Relaxed surfaces of Fe3B (Pnma)

Miller indices refer to the conventional cell with roughly a = 5.4 Å, b = 6.7 Å, c = 4.4 Å. A slab's termination, or an adsorbate's site, needn't be the most stable one. Unless it was free, the lattice is the bulk crystal's, which may come from another functional.

A (111) slab with H added as an adsorbate (12 B, 36 Fe and 1 H atoms, net moment 81.5 μB), relaxed in RPBE with the first 24 atoms held:
49
Lattice="7.0283 0 0 2.7396 7.5502 0 0 0 23.1225" pbc="T T F"
Fe 1.065 2.568 6.014
Fe 5.389 5.362 6.17
Fe 1.059 0.055 6.336
Fe 6.002 1.428 6.573
B 6.343 3.609 6.701
Fe 8.023 4.948 6.971
Fe 6.827 7.197 7.05
B 2.506 3.53 7.125
B 8.9 6.954 7.281
Fe 3.336 5.474 7.521
Fe 4.524 3.134 7.688
Fe 2.629 1.516 7.825
B 4.954 6.778 7.912
Fe 7.434 2.777 8.331
Fe 6.021 5.034 8.432
Fe 0.557 0.261 8.701
Fe 5.289 1.022 8.851
Fe 2.572 3.813 9.181
Fe 8.26 6.075 9.229
B 3.628 2.071 9.639
Fe 6.008 7.384 9.597
Fe 4.062 5.728 9.988
B 6.718 1.855 10.135
Fe 5.269 3.358 10.065
B 6.153 5.469 10.486
Fe 1.777 1.592 10.626
Fe 7.6 3.961 10.56
B 2.207 5.25 10.984
Fe 9.601 7.483 11.024
Fe 4.612 1.245 11.389
Fe 3.256 3.506 11.446
Fe 7.574 6.295 11.793
Fe 5.278 7.051 11.925
Fe 6.856 2.28 12.188
Fe 5.44 4.516 12.264
B 0.89 0.532 12.72
Fe 3.222 5.801 12.781
Fe 8.333 4.21 12.959
Fe 2.5 1.848 13.087
B 3.965 0.368 13.322
B 3.328 3.79 13.514
Fe 6.039 0.113 13.568
Fe 4.838 2.378 13.645
B 6.513 3.708 13.913
Fe 6.847 5.905 14.116
Fe 4.783 7.289 14.323
Fe 7.478 1.96 14.449
Fe 4.776 4.786 14.581
H 5.581 6.127 15.452

A (111) slab (12 B and 36 Fe atoms, net moment 81.6 μB), relaxed in RPBE with the first 24 atoms held:
48
Lattice="7.0283 0 0 2.7396 7.5502 0 0 0 23.1225" pbc="T T F"
Fe 1.065 2.568 6.014
Fe 5.389 5.362 6.17
Fe 1.059 0.055 6.336
Fe 6.002 1.428 6.573
B 6.343 3.609 6.701
Fe 8.023 4.948 6.971
Fe 6.827 7.197 7.05
B 2.506 3.53 7.125
B 8.9 6.954 7.281
Fe 3.336 5.474 7.521
Fe 4.524 3.134 7.688
Fe 2.629 1.516 7.825
B 4.954 6.778 7.912
Fe 7.434 2.777 8.331
Fe 6.021 5.034 8.432
Fe 0.557 0.261 8.701
Fe 5.289 1.022 8.851
Fe 2.572 3.813 9.181
Fe 8.26 6.075 9.229
B 3.628 2.071 9.639
Fe 6.008 7.384 9.597
Fe 4.062 5.728 9.988
B 6.718 1.855 10.135
Fe 5.269 3.358 10.065
B 6.146 5.464 10.488
Fe 1.776 1.592 10.632
Fe 7.597 3.961 10.557
B 2.209 5.25 10.984
Fe 9.597 7.485 11.025
Fe 4.606 1.244 11.393
Fe 3.266 3.509 11.442
Fe 7.575 6.298 11.771
Fe 5.28 7.059 11.921
Fe 6.843 2.284 12.19
Fe 5.431 4.542 12.291
B 0.883 0.541 12.708
Fe 3.208 5.804 12.797
Fe 8.34 4.186 12.933
Fe 2.5 1.846 13.098
B 3.963 0.367 13.341
B 3.329 3.789 13.496
Fe 6.038 0.123 13.572
Fe 4.841 2.373 13.651
B 6.521 3.711 13.921
Fe 6.86 5.893 14.05
Fe 4.776 7.268 14.285
Fe 7.477 1.958 14.453
Fe 4.77 4.751 14.609
